Relaxed point defects in Bi2SnS4 (R-3m)

Each is one defect in a periodic cell, named by the atoms that it adds and removes. Nearby atoms may have rearranged, and its site needn't be the most stable one. Unless it was free, the lattice is the bulk crystal's, which may come from another functional.

Zr in place of one Bi atom (Bi13S28Sn7Zr, charge +1), loosely relaxed in r2SCAN+rVV10:
49
Lattice="-10.09 3.4953 0 -2.018 10.4859 0 0 -4.6604 -12.7135" pbc="T T T"
Sn -10.077 5.824 -12.701
Sn -6.056 5.83 -12.685
S -8.061 -0.006 -10.999
S -6.06 3.489 -11.005
S -8.079 6.991 -11.019
S -4.032 6.983 -10.995
S -3.861 0.119 -10.886
S -2.012 3.308 -10.879
S -10.267 3.603 -10.875
Zr -2.023 1.182 -9.28
Bi -10.097 1.183 -9.14
Bi -6.036 1.162 -9.135
Bi -8.094 4.655 -9.133
Bi -4.015 4.66 -9.147
Bi -10.106 8.152 -9.126
Bi -6.053 8.167 -9.131
S -2.009 -0.992 -7.859
S -3.87 2.251 -7.844
S -10.242 5.734 -7.835
S -8.05 2.334 -7.715
S -6.051 5.843 -7.723
S -2.029 5.849 -7.71
S -8.086 9.308 -7.71
S -4.044 0 -5.015
S -10.094 3.479 -4.991
S -6.054 3.483 -5.012
S -2.04 3.497 -5.004
S -8.097 6.98 -5.009
S -4.035 7 -4.995
S -10.099 10.47 -4.99
Bi -6.046 1.169 -3.586
Bi -2.03 1.159 -3.585
Bi -8.074 4.658 -3.608
Bi -4.023 4.651 -3.581
Bi -2.037 8.148 -3.568
Bi -10.096 8.166 -3.582
Bi -6.065 8.168 -3.589
S -4.03 2.343 -1.686
S -2.022 5.814 -1.68
S -8.077 9.312 -1.679
S -4.042 9.322 -1.692
S -8.03 2.358 -1.641
S -10.099 5.78 -1.646
S -6.082 5.862 -1.64
Sn -10.098 3.548 -0.039
Sn -6.083 3.471 -0.019
Sn -2.02 3.506 -0.006
Sn -8.011 6.985 -0.031
Sn -4.023 7.005 -0.003

Zr in place of one Bi atom (Bi13S28Sn7Zr, charge -1), loosely relaxed in r2SCAN+rVV10:
49
Lattice="-10.09 3.4953 0 -2.018 10.4859 0 0 -4.6604 -12.7135" pbc="T T T"
Sn -6.117 -1.236 -12.687
Sn -10.096 -1.113 -12.707
Sn -2.012 -1.167 -12.64
Sn -6.016 5.826 -12.612
S -1.993 3.062 -11.352
S -5.923 3.561 -11.073
S -8.091 0.016 -10.972
S -8.162 7.019 -11.026
S -4.003 7.009 -10.993
S -3.9 0.166 -10.899
S -10.247 3.586 -10.909
Zr -2.014 1.297 -9.37
Bi -6.031 1.198 -9.087
Bi -10.119 1.3 -9.062
Bi -8 4.79 -9.105
Bi -6.192 8.233 -9.055
Bi -3.579 4.664 -9.045
Bi -10.512 8.163 -9.026
S -2.049 -0.888 -7.927
S -3.798 2.266 -7.87
S -10.241 5.706 -7.884
S -8.043 2.432 -7.699
S -8.027 9.519 -7.66
S -6.227 6.041 -7.632
S -2.005 6.116 -7.392
S -4.025 0.024 -5.012
S -10.152 3.451 -4.999
S -6.063 3.459 -5.023
S -2.007 3.485 -4.986
S -8.12 6.964 -5.026
S -4.018 6.983 -4.974
S -10.061 10.485 -4.951
Bi -2.021 1.12 -3.558
Bi -5.997 1.161 -3.553
Bi -4.015 4.623 -3.588
Bi -8.084 4.651 -3.615
Bi -6.091 8.146 -3.597
Bi -2.046 8.123 -3.567
Bi -10.073 8.153 -3.558
S -6.188 5.806 -1.765
S -2.001 5.769 -1.777
S -7.953 9.238 -1.764
S -4.041 2.389 -1.706
S -4.038 9.333 -1.692
S -8.029 2.35 -1.643
S -10.083 5.783 -1.634
Sn -10.073 10.396 -0.064
Sn -4.086 6.941 -0.047
Sn -7.971 6.962 -0.007

Zr in place of one Bi atom (Bi13S28Sn7Zr, charge +1), loosely relaxed in HSE06:
49
Lattice="-10.09 3.4953 0 -2.018 10.4859 0 0 -4.6604 -12.7135" pbc="T T T"
Sn -10.072 5.826 -12.702
Sn -6.058 5.829 -12.692
S -8.06 -0.004 -10.995
S -6.063 3.496 -11.009
S -8.076 6.99 -11.02
S -4.036 6.977 -11.003
S -3.854 0.124 -10.894
S -2.014 3.29 -10.879
S -10.276 3.612 -10.879
Zr -2.025 1.174 -9.31
Bi -10.11 1.191 -9.164
Bi -6.02 1.167 -9.159
Bi -4.009 4.655 -9.164
Bi -6.041 8.18 -9.151
Bi -8.104 4.649 -9.149
Bi -10.113 8.145 -9.15
S -2.006 -0.99 -7.904
S -3.859 2.252 -7.898
S -10.25 5.731 -7.895
S -8.047 2.323 -7.782
S -6.054 5.849 -7.794
S -2.025 5.857 -7.771
S -8.089 9.31 -7.775
S -4.049 -0.004 -4.96
S -10.089 3.478 -4.927
S -6.063 3.482 -4.948
S -2.041 3.498 -4.939
S -8.093 6.983 -4.945
S -4.032 6.995 -4.932
S -10.097 10.468 -4.935
Bi -6.042 1.167 -3.561
Bi -2.035 1.154 -3.563
Bi -4.022 4.645 -3.561
Bi -8.076 4.661 -3.581
Bi -10.095 8.174 -3.56
Bi -6.062 8.173 -3.563
Bi -2.039 8.145 -3.548
S -4.028 2.346 -1.683
S -2.025 5.812 -1.676
S -8.078 9.31 -1.678
S -4.039 9.323 -1.691
S -8.024 2.36 -1.638
S -10.099 5.775 -1.641
S -6.086 5.866 -1.636
Sn -6.092 3.469 -0.022
Sn -2.02 3.504 -0.005
Sn -10.093 3.555 -0.041
Sn -8.004 6.982 -0.033
Sn -4.03 7.007 -0.003

Zr in place of one Bi atom (Bi13S28Sn7Zr, atomic moments summing to 0.6 μB), loosely relaxed in HSE06:
49
Lattice="-10.09 3.4953 0 -2.018 10.4859 0 0 -4.6604 -12.7135" pbc="T T T"
Sn -2.015 -1.143 -12.712
Sn -10.078 5.844 -12.705
Sn -6.054 5.839 -12.689
S -8.06 0.005 -11.005
S -6.062 3.515 -11.019
S -8.073 7.028 -11.035
S -4.026 6.985 -11.011
S -3.851 0.132 -10.927
S -2.001 3.307 -10.915
S -10.271 3.629 -10.913
Zr -2.012 1.198 -9.315
Bi -10.089 1.215 -9.19
Bi -6.02 1.179 -9.191
Bi -8.081 4.676 -9.185
Bi -3.996 4.683 -9.191
Bi -10.096 8.178 -9.179
Bi -6.042 8.189 -9.191
S -2.012 -0.969 -7.922
S -3.86 2.253 -7.907
S -10.241 5.755 -7.907
S -8.032 2.355 -7.804
S -6.043 5.867 -7.81
S -2.026 5.884 -7.795
S -8.085 9.326 -7.796
S -4.044 0.018 -4.933
S -10.097 3.488 -4.902
S -6.063 3.481 -4.923
S -2.049 3.513 -4.915
S -8.093 6.993 -4.921
S -4.034 6.998 -4.906
S -10.1 10.47 -4.908
Bi -8.085 4.669 -3.554
Bi -6.052 1.173 -3.531
Bi -2.039 1.169 -3.53
Bi -4.033 4.655 -3.525
Bi -10.103 8.178 -3.525
Bi -6.07 8.178 -3.542
Bi -2.043 8.153 -3.517
S -4.04 2.349 -1.667
S -2.027 5.818 -1.653
S -8.08 9.309 -1.663
S -4.041 9.35 -1.672
S -8.031 2.368 -1.625
S -10.085 5.787 -1.628
S -6.093 5.896 -1.63
Sn -6.08 3.488 -0.027
Sn -10.091 3.558 -0.037
Sn -8.012 7.003 -0.03
Sn -4.027 7.027 -0.001

Zr in place of one Bi atom (Bi13S28Sn7Zr, charge -1), relaxed in HSE06:
49
Lattice="-10.09 3.4953 0 -2.018 10.4859 0 0 -4.6604 -12.7135" pbc="T T T"
Sn -6.146 -1.258 -12.7
Sn -2.025 -1.202 -12.661
Sn -10.096 -1.089 -12.688
Sn -6.025 5.802 -12.6
S -2.015 3.021 -11.314
S -5.939 3.595 -11.101
S -8.18 7.01 -11.067
S -8.065 0.01 -10.957
S -3.972 7.028 -11.017
S -3.898 0.136 -10.924
S -10.267 3.543 -10.924
Zr -2.021 1.185 -9.454
Bi -5.988 1.234 -9.133
Bi -10.092 1.299 -9.105
Bi -3.506 4.723 -9.068
Bi -8.036 4.804 -9.132
Bi -6.191 8.231 -9.081
Bi -10.514 8.225 -9.027
S -2.05 -0.944 -7.968
S -3.724 2.307 -7.963
S -10.296 5.717 -7.98
S -8.033 2.433 -7.77
S -6.308 6.054 -7.678
S -7.954 9.587 -7.708
S -1.994 6.129 -7.38
S -6.076 3.45 -4.96
S -8.12 6.974 -4.951
S -4.029 0.031 -4.941
S -10.172 3.448 -4.942
S -2.011 3.478 -4.925
S -4.012 6.984 -4.939
S -10.064 10.461 -4.897
Bi -8.081 4.656 -3.577
Bi -2.075 8.117 -3.55
Bi -6.085 8.155 -3.55
Bi -2.026 1.112 -3.518
Bi -6.01 1.177 -3.518
Bi -4.001 4.615 -3.548
Bi -10.088 8.169 -3.524
S -6.208 5.822 -1.784
S -2.028 5.773 -1.77
S -4.058 2.404 -1.719
S -7.955 9.24 -1.748
S -4.03 9.319 -1.691
S -8.024 2.337 -1.621
S -10.078 5.759 -1.604
Sn -10.073 10.4 -0.055
Sn -4.055 6.926 -0.033
Sn -7.94 6.971 -0.027

As in place of one Bi atom (AsBi13S28Sn7), loosely relaxed in r2SCAN+rVV10:
49
Lattice="-10.09 3.4953 0 -2.018 10.4859 0 0 -4.6604 -12.7135" pbc="T T T"
Sn -6.015 -1.142 -12.698
Sn -4.042 2.31 -12.706
Sn -8.094 2.353 -12.691
Sn -2.029 5.793 -12.687
S -4.118 -0.044 -11.072
S -9.989 3.431 -11.067
S -2.034 3.615 -11.075
S -6.079 3.504 -10.975
S -4.019 6.948 -10.968
S -8.055 7.024 -10.972
S -8.066 -0.008 -10.896
Bi -6.003 1.097 -9.152
Bi -10.056 1.247 -9.151
Bi -8.081 4.63 -9.159
Bi -3.997 4.677 -9.151
Bi -10.173 8.141 -9.151
Bi -6.088 8.173 -9.164
As -2.018 1.164 -8.866
S -2.015 -0.873 -7.745
S -3.774 2.188 -7.74
S -8.025 2.341 -7.714
S -10.323 5.681 -7.739
S -6.052 5.841 -7.731
S -2.03 5.863 -7.714
S -8.087 9.283 -7.709
S -4.058 -0.006 -4.982
S -10.088 3.491 -4.995
S -6.043 3.483 -5.032
S -2.008 3.49 -5.011
S -8.103 6.954 -5.031
S -4.064 7.025 -5.044
S -10.096 10.515 -5.02
Bi -6.074 1.165 -3.575
Bi -2.015 1.184 -3.574
Bi -8.068 4.655 -3.584
Bi -4.05 4.679 -3.606
Bi -10.096 8.14 -3.586
Bi -6.055 8.147 -3.591
Bi -2.006 8.169 -3.584
S -10.104 5.909 -1.75
S -8.12 2.275 -1.719
S -4.03 2.358 -1.689
S -5.989 5.799 -1.748
S -2.018 5.82 -1.666
S -8.083 9.326 -1.668
S -4.052 9.323 -1.68
Sn -2.001 3.51 -0.002
Sn -10.111 10.497 -0.002
Sn -6.053 10.492 -0.007

As in place of one Bi atom (AsBi13S28Sn7, charge +2), loosely relaxed in r2SCAN+rVV10:
49
Lattice="-10.09 3.4953 0 -2.018 10.4859 0 0 -4.6604 -12.7135" pbc="T T T"
Sn -6.055 -1.161 -12.71
Sn -4.028 2.337 -12.701
Sn -8.088 2.364 -12.693
Sn -10.111 5.807 -12.685
Sn -2.055 5.812 -12.656
S -4.263 -0.093 -11.202
S -8.077 7.222 -11.15
S -7.917 -0.107 -11.093
S -9.997 3.434 -11.053
S -6.076 3.512 -10.98
S -2.042 3.599 -11.05
S -3.999 6.945 -10.961
Bi -5.983 1.103 -9.165
Bi -10.124 1.272 -9.164
Bi -3.985 4.678 -9.153
Bi -10.177 8.153 -9.169
Bi -6.105 8.155 -9.162
Bi -8.065 4.578 -9.144
As -2.007 1.167 -8.99
S -1.984 -0.908 -7.812
S -3.754 2.141 -7.807
S -10.37 5.656 -7.829
S -8.023 2.379 -7.725
S -6.057 5.869 -7.745
S -2.017 5.902 -7.732
S -8.094 9.291 -7.727
S -4.051 -0.058 -4.989
S -6.048 3.499 -5.005
S -2.026 3.454 -5.001
S -8.076 6.959 -5.001
S -3.99 7.035 -4.985
S -10.126 10.541 -5.003
S -10.126 3.521 -4.948
Bi -6.089 1.165 -3.573
Bi -1.977 1.164 -3.557
Bi -4.033 4.64 -3.567
Bi -8.045 4.688 -3.56
Bi -10.109 8.144 -3.583
Bi -2.043 8.135 -3.565
Bi -6.075 8.213 -3.589
S -2.007 5.821 -1.67
S -10.125 5.915 -1.733
S -8.076 9.323 -1.679
S -4.059 9.325 -1.664
S -7.885 2.385 -1.515
S -4.19 2.443 -1.543
S -6.006 5.59 -1.55
Sn -1.977 3.506 -0.011
Sn -6.054 10.459 -0.001

As in place of one Bi atom (AsBi13S28Sn7, charge +2), relaxed in HSE06:
49
Lattice="-10.09 3.4953 0 -2.018 10.4859 0 0 -4.6604 -12.7135" pbc="T T T"
Sn -6.047 -1.164 -12.712
Sn -4.031 2.334 -12.706
Sn -8.089 2.367 -12.693
Sn -10.108 5.814 -12.686
Sn -2.055 5.809 -12.645
S -4.285 -0.094 -11.221
S -8.072 7.24 -11.162
S -7.901 -0.124 -11.106
S -9.977 3.413 -11.068
S -2.047 3.629 -11.062
S -6.078 3.514 -10.986
S -3.997 6.934 -10.95
Bi -5.976 1.084 -9.201
Bi -10.133 1.289 -9.183
Bi -8.062 4.558 -9.176
Bi -3.983 4.702 -9.177
Bi -6.125 8.147 -9.188
Bi -10.188 8.161 -9.197
As -2.003 1.16 -9.018
S -1.977 -0.892 -7.866
S -3.741 2.118 -7.87
S -10.386 5.649 -7.879
S -8.021 2.382 -7.785
S -6.071 5.876 -7.809
S -2.011 5.904 -7.788
S -8.094 9.293 -7.782
S -4.06 -0.065 -4.936
S -2.03 3.44 -4.948
S -10.125 3.52 -4.897
S -6.062 3.506 -4.944
S -8.063 6.957 -4.932
S -3.981 7.034 -4.919
S -10.13 10.559 -4.94
Bi -10.112 8.134 -3.56
Bi -6.067 8.23 -3.556
Bi -6.098 1.169 -3.543
Bi -1.965 1.158 -3.536
Bi -4.037 4.626 -3.538
Bi -8.043 4.694 -3.532
Bi -2.05 8.132 -3.545
S -2.002 5.814 -1.658
S -10.138 5.932 -1.744
S -8.079 9.332 -1.676
S -4.068 9.326 -1.653
S -7.855 2.386 -1.486
S -4.19 2.454 -1.53
S -5.999 5.566 -1.536
Sn -1.978 3.509 -0.022
Sn -6.058 10.459 -0.006

As in place of one Bi atom (AsBi13S28Sn7), relaxed in HSE06:
49
Lattice="-10.09 3.4953 0 -2.018 10.4859 0 0 -4.6604 -12.7135" pbc="T T T"
Sn -6.009 -1.141 -12.695
Sn -4.042 2.309 -12.71
Sn -8.1 2.363 -12.691
Sn -2.033 5.789 -12.679
S -4.123 -0.044 -11.079
S -9.984 3.425 -11.07
S -2.038 3.621 -11.079
S -6.081 3.501 -10.978
S -4.022 6.946 -10.965
S -8.057 7.022 -10.973
S -8.067 -0.006 -10.893
Bi -5.995 1.092 -9.18
Bi -10.051 1.252 -9.176
Bi -8.078 4.618 -9.186
Bi -3.994 4.688 -9.18
Bi -10.178 8.138 -9.179
Bi -6.099 8.175 -9.193
As -2.013 1.169 -8.958
S -2.013 -0.846 -7.829
S -3.751 2.185 -7.824
S -8.013 2.333 -7.777
S -10.339 5.668 -7.815
S -6.055 5.844 -7.806
S -2.022 5.87 -7.779
S -8.098 9.289 -7.778
S -2.01 3.475 -4.96
S -4.067 7.001 -4.958
S -10.097 10.517 -4.964
S -4.055 -0.006 -4.926
S -10.088 3.498 -4.943
S -6.073 3.489 -4.944
S -8.083 6.956 -4.944
Bi -4.059 4.672 -3.568
Bi -10.098 8.129 -3.562
Bi -6.042 8.151 -3.555
Bi -1.997 8.174 -3.559
Bi -6.079 1.162 -3.549
Bi -2.016 1.185 -3.547
Bi -8.076 4.664 -3.539
S -8.12 2.271 -1.707
S -4.022 2.354 -1.678
S -5.983 5.805 -1.732
S -2.013 5.815 -1.655
S -10.114 5.913 -1.738
S -8.087 9.331 -1.66
S -4.048 9.323 -1.669
Sn -2.002 3.51 -0.001
Sn -10.109 10.498 -0.007
Sn -6.054 10.487 -0.002

Ta in place of one Bi atom (Bi13S28Sn7Ta, charge +2), relaxed in r2SCAN+rVV10:
49
Lattice="-10.09 3.4953 0 -2.018 10.4859 0 0 -4.6604 -12.7135" pbc="T T T"
Sn -10.079 5.821 -12.701
Sn -6.056 5.833 -12.689
S -6.075 3.489 -10.978
S -8.07 7.009 -10.997
S -4.033 6.961 -10.969
S -8.056 -0.008 -10.932
S -3.788 0.163 -10.833
S -2.014 3.21 -10.826
S -10.335 3.652 -10.828
Ta -2.023 1.187 -9.282
Bi -8.084 4.633 -9.157
Bi -4.012 4.69 -9.169
Bi -6.045 1.149 -9.143
Bi -10.094 1.194 -9.149
Bi -10.122 8.172 -9.13
Bi -6.079 8.166 -9.147
S -2.014 -0.868 -7.931
S -3.746 2.192 -7.913
S -10.351 5.66 -7.908
S -8.035 2.328 -7.725
S -6.056 5.844 -7.744
S -2.044 5.881 -7.718
S -8.114 9.291 -7.712
S -4.042 0 -5.02
S -10.096 3.473 -4.988
S -6.043 3.479 -5.013
S -2.039 3.493 -5.008
S -8.097 6.975 -5.011
S -4.032 7.006 -4.991
S -10.096 10.47 -4.99
Bi -6.043 1.168 -3.595
Bi -2.032 1.156 -3.594
Bi -4.019 4.649 -3.59
Bi -8.072 4.654 -3.614
Bi -2.034 8.15 -3.571
Bi -10.096 8.167 -3.596
Bi -6.065 8.17 -3.594
S -4.034 2.352 -1.663
S -8.079 9.297 -1.658
S -4.032 9.323 -1.671
S -8.018 2.365 -1.619
S -10.096 5.765 -1.623
S -2.018 5.808 -1.647
S -6.09 5.871 -1.626
Sn -0.016 0.055 -0.057
Sn -6.077 3.466 -0.031
Sn -2.017 3.519 -0.007
Sn -8.002 6.993 -0.047
Sn -4.015 7.001 -0.008

Ta in place of one Bi atom (Bi13S28Sn7Ta), relaxed in r2SCAN+rVV10:
49
Lattice="-10.09 3.4953 0 -2.018 10.4859 0 0 -4.6604 -12.7135" pbc="T T T"
Sn -2.027 -1.148 -12.665
Sn -4.02 2.346 -12.693
Sn -10.086 5.83 -12.708
Sn -6.047 5.828 -12.689
S -8.046 -0.025 -10.959
S -6.11 3.491 -10.977
S -8.047 7.038 -11.031
S -4.026 6.957 -10.999
S -3.797 0.147 -10.889
S -1.967 3.196 -10.862
S -10.332 3.674 -10.863
Ta -2.014 1.208 -9.27
Bi -6.04 1.13 -9.199
Bi -10.092 1.218 -9.161
Bi -8.055 4.652 -9.17
Bi -3.982 4.683 -9.184
Bi -10.098 8.183 -9.174
Bi -6.084 8.155 -9.197
S -2.026 -0.858 -7.991
S -3.775 2.154 -7.946
S -10.365 5.69 -7.932
S -8.019 2.333 -7.768
S -6.013 5.842 -7.773
S -2.045 5.877 -7.753
S -8.102 9.285 -7.743
S -4.036 0.022 -4.994
S -6.055 3.447 -4.98
S -2.052 3.506 -4.98
S -8.098 6.985 -4.974
S -4.032 6.97 -4.957
S -10.107 10.444 -4.961
S -10.095 3.477 -4.944
Bi -6.054 1.159 -3.551
Bi -2.04 1.165 -3.555
Bi -8.085 4.651 -3.578
Bi -6.076 8.172 -3.578
Bi -4.032 4.641 -3.546
Bi -2.043 8.131 -3.532
Bi -10.113 8.166 -3.545
S -4.057 2.315 -1.652
S -8.079 9.262 -1.656
S -4.023 9.356 -1.672
S -8.021 2.367 -1.627
S -10.09 5.758 -1.609
S -2.045 5.798 -1.619
S -6.088 5.926 -1.613
Sn -10.101 3.538 -0.056
Sn -6.063 3.494 -0.039
Sn -8.016 7.007 -0.023

Ta in place of one Bi atom (Bi13S28Sn7Ta, charge +1, atomic moments summing to 0.7 μB), loosely relaxed in r2SCAN+rVV10:
49
Lattice="-10.09 3.4953 0 -2.018 10.4859 0 0 -4.6604 -12.7135" pbc="T T T"
Sn -2.03 -1.142 -12.696
Sn -4.017 2.338 -12.701
Sn -10.083 5.829 -12.7
Sn -6.052 5.831 -12.686
S -8.047 -0.014 -10.954
S -6.089 3.489 -10.98
S -8.066 7.014 -11.02
S -4.03 6.964 -10.984
S -3.795 0.15 -10.855
S -1.993 3.215 -10.845
S -10.332 3.662 -10.841
Ta -2.027 1.195 -9.271
Bi -6.037 1.134 -9.161
Bi -8.084 4.646 -9.154
Bi -4.004 4.686 -9.162
Bi -6.081 8.158 -9.157
Bi -10.1 1.203 -9.145
Bi -10.113 8.169 -9.146
S -2.017 -0.871 -7.959
S -3.769 2.18 -7.919
S -10.347 5.681 -7.91
S -8.03 2.326 -7.746
S -6.036 5.84 -7.74
S -2.046 5.875 -7.724
S -8.101 9.285 -7.716
S -4.039 0.01 -5.013
S -10.093 3.469 -4.976
S -6.044 3.465 -5.005
S -2.043 3.499 -5.003
S -8.098 6.984 -5
S -4.033 6.995 -4.982
S -10.097 10.457 -4.98
Bi -6.044 1.165 -3.579
Bi -2.033 1.16 -3.581
Bi -8.075 4.654 -3.603
Bi -4.018 4.652 -3.575
Bi -2.038 8.137 -3.558
Bi -10.102 8.168 -3.575
Bi -6.07 8.171 -3.586
S -4.044 2.335 -1.665
S -8.073 9.284 -1.662
S -4.023 9.339 -1.676
S -8.018 2.373 -1.628
S -10.096 5.769 -1.622
S -2.033 5.798 -1.642
S -6.091 5.89 -1.624
Sn -10.1 3.552 -0.055
Sn -6.075 3.475 -0.034
Sn -8.006 7 -0.04

Ta in place of one Bi atom (Bi13S28Sn7Ta, charge +2), loosely relaxed in HSE06:
49
Lattice="-10.09 3.4953 0 -2.018 10.4859 0 0 -4.6604 -12.7135" pbc="T T T"
Sn -10.072 5.825 -12.699
Sn -6.06 5.834 -12.695
S -6.081 3.499 -10.977
S -4.038 6.95 -10.97
S -8.062 7.013 -10.995
S -8.053 -0.008 -10.923
S -3.78 0.163 -10.845
S -2.014 3.205 -10.839
S -10.346 3.657 -10.834
Ta -2.029 1.192 -9.314
Bi -6.026 1.148 -9.171
Bi -10.104 1.2 -9.174
Bi -8.099 4.626 -9.177
Bi -3.994 4.682 -9.19
Bi -10.134 8.163 -9.158
Bi -6.073 8.18 -9.167
S -2.01 -0.86 -7.98
S -3.738 2.189 -7.951
S -10.36 5.655 -7.954
S -8.026 2.315 -7.796
S -6.052 5.844 -7.825
S -2.037 5.89 -7.774
S -8.126 9.29 -7.78
S -4.047 -0.003 -4.956
S -10.09 3.473 -4.923
S -6.056 3.479 -4.949
S -2.041 3.497 -4.941
S -8.095 6.979 -4.947
S -4.028 6.999 -4.923
S -10.092 10.464 -4.931
Bi -6.039 1.17 -3.568
Bi -2.034 1.154 -3.572
Bi -4.021 4.64 -3.568
Bi -8.074 4.661 -3.585
Bi -2.036 8.149 -3.553
Bi -10.092 8.17 -3.571
Bi -6.066 8.171 -3.569
S -4.032 2.354 -1.663
S -8.08 9.295 -1.656
S -4.031 9.324 -1.671
S -8.015 2.367 -1.616
S -10.096 5.76 -1.621
S -2.021 5.806 -1.641
S -6.093 5.876 -1.622
Sn -10.104 3.559 -0.065
Sn -7.995 6.993 -0.055
Sn -6.084 3.46 -0.039
Sn -2.019 3.514 -0.011
Sn -4.021 7.003 -0.005

Ta in place of one Bi atom (Bi13S28Sn7Ta, charge +1, atomic moments summing to 0.7 μB), relaxed in HSE06:
49
Lattice="-10.09 3.4953 0 -2.018 10.4859 0 0 -4.6604 -12.7135" pbc="T T T"
Sn -2.039 -1.132 -12.69
Sn -4.017 2.332 -12.681
Sn -10.09 5.829 -12.675
Sn -6.06 5.834 -12.686
S -8.03 -0.01 -10.974
S -6.091 3.492 -10.985
S -8.082 6.998 -11.021
S -4.037 6.971 -11
S -3.808 0.139 -10.86
S -1.985 3.228 -10.854
S -10.321 3.658 -10.846
Ta -2.023 1.189 -9.299
Bi -6.03 1.135 -9.179
Bi -10.104 1.199 -9.163
Bi -8.108 4.639 -9.159
Bi -4.004 4.686 -9.177
Bi -10.117 8.149 -9.157
Bi -6.064 8.159 -9.147
S -1.999 -0.895 -7.996
S -3.765 2.207 -7.957
S -10.326 5.694 -7.931
S -8.046 2.319 -7.788
S -6.031 5.83 -7.778
S -2.046 5.87 -7.763
S -8.084 9.29 -7.766
S -4.049 0.001 -4.96
S -6.056 3.47 -4.956
S -10.088 3.463 -4.934
S -2.045 3.508 -4.947
S -8.098 6.994 -4.946
S -4.025 6.995 -4.937
S -10.101 10.457 -4.936
Bi -2.035 1.149 -3.565
Bi -6.041 1.174 -3.564
Bi -4.011 4.648 -3.562
Bi -8.078 4.657 -3.579
Bi -10.097 8.18 -3.558
Bi -6.074 8.171 -3.556
Bi -2.048 8.143 -3.545
S -4.033 2.337 -1.684
S -2.041 5.803 -1.655
S -8.063 9.289 -1.677
S -4.024 9.344 -1.692
S -8.015 2.385 -1.635
S -10.095 5.761 -1.636
S -6.098 5.88 -1.628
Sn -10.103 3.575 -0.071
Sn -7.993 6.994 -0.051
Sn -6.097 3.459 -0.035

Ta in place of one Bi atom (Bi13S28Sn7Ta), relaxed in HSE06:
49
Lattice="-10.09 3.4953 0 -2.018 10.4859 0 0 -4.6604 -12.7135" pbc="T T T"
Sn -2.024 -1.147 -12.655
Sn -4.021 2.347 -12.686
Sn -10.082 5.83 -12.694
Sn -6.049 5.833 -12.687
S -8.041 -0.034 -10.952
S -6.125 3.493 -10.973
S -8.044 7.044 -11.027
S -4.03 6.952 -11.002
S -3.781 0.156 -10.892
S -1.96 3.188 -10.867
S -10.336 3.679 -10.863
Ta -2.01 1.215 -9.299
Bi -6.036 1.126 -9.233
Bi -10.098 1.226 -9.192
Bi -8.061 4.639 -9.197
Bi -3.974 4.68 -9.213
Bi -10.11 8.181 -9.204
Bi -6.083 8.16 -9.224
S -2.021 -0.854 -8.04
S -3.767 2.15 -7.991
S -10.367 5.687 -7.977
S -8.021 2.324 -7.836
S -6.01 5.843 -7.85
S -2.049 5.883 -7.82
S -8.107 9.283 -7.812
S -4.044 0.019 -4.936
S -6.058 3.446 -4.916
S -10.088 3.474 -4.88
S -2.057 3.516 -4.92
S -8.103 6.989 -4.907
S -4.027 6.966 -4.89
S -10.108 10.435 -4.908
Bi -6.051 1.165 -3.524
Bi -2.045 1.16 -3.533
Bi -4.024 4.638 -3.52
Bi -8.089 4.651 -3.55
Bi -2.046 8.125 -3.507
Bi -10.114 8.177 -3.517
Bi -6.083 8.172 -3.549
S -4.054 2.309 -1.656
S -8.076 9.257 -1.656
S -4.026 9.362 -1.682
S -8.011 2.37 -1.619
S -10.087 5.744 -1.611
S -2.049 5.803 -1.609
S -6.09 5.937 -1.608
Sn -0.017 0.054 -0.075
Sn -6.071 3.486 -0.044
Sn -8.001 7.007 -0.034

Rh in place of one Sn atom (Bi14RhS28Sn6, charge +1), relaxed in r2SCAN+rVV10:
49
Lattice="-10.09 3.4953 0 -2.018 10.4859 0 0 -4.6604 -12.7135" pbc="T T T"
S -8.362 -0.155 -11.282
S -2.016 3.828 -11.297
S -3.749 6.79 -11.278
S -4.022 0.011 -11.039
S -10.088 3.501 -11.03
S -6.046 3.511 -11.02
S -8.065 6.972 -11.017
Bi -10.045 1.139 -9.203
Bi -2.004 1.108 -9.154
Bi -5.998 1.204 -9.174
Bi -8.056 4.666 -9.164
Bi -4.012 4.699 -9.215
Bi -10.119 8.133 -9.21
Bi -6.096 8.177 -9.195
S -2.013 -1.106 -7.767
S -8.04 2.295 -7.756
S -4.073 2.293 -7.758
S -6.015 5.874 -7.764
S -8.013 9.291 -7.796
S -10.102 5.839 -7.75
S -2 5.834 -7.743
S -6.087 3.442 -4.96
S -10.1 3.48 -4.981
S -2 3.475 -4.974
S -8.027 7.021 -4.965
S -4.064 7.022 -4.965
S -10.089 10.422 -4.956
S -4.092 0.023 -4.927
Bi -4.047 4.65 -3.56
Bi -10.099 8.206 -3.569
Bi -6.009 1.139 -3.528
Bi -1.983 1.181 -3.514
Bi -8.088 4.617 -3.508
Bi -6.106 8.113 -3.549
Bi -2.057 8.178 -3.52
S -4.034 2.343 -1.707
S -6.055 5.802 -1.704
S -2.011 5.811 -1.693
S -8.083 9.307 -1.684
S -8.352 2.523 -1.446
S -10.089 5.491 -1.43
S -3.74 9.471 -1.44
Rh -10.087 3.493 -0.006
Sn -6.101 3.506 -0.009
Sn -1.99 3.455 -0.007
Sn -8.105 6.952 -0.008
Sn -3.998 7.026 -0.001
Sn -10.112 10.521 -0.005
Sn -6.001 10.473 -0.002
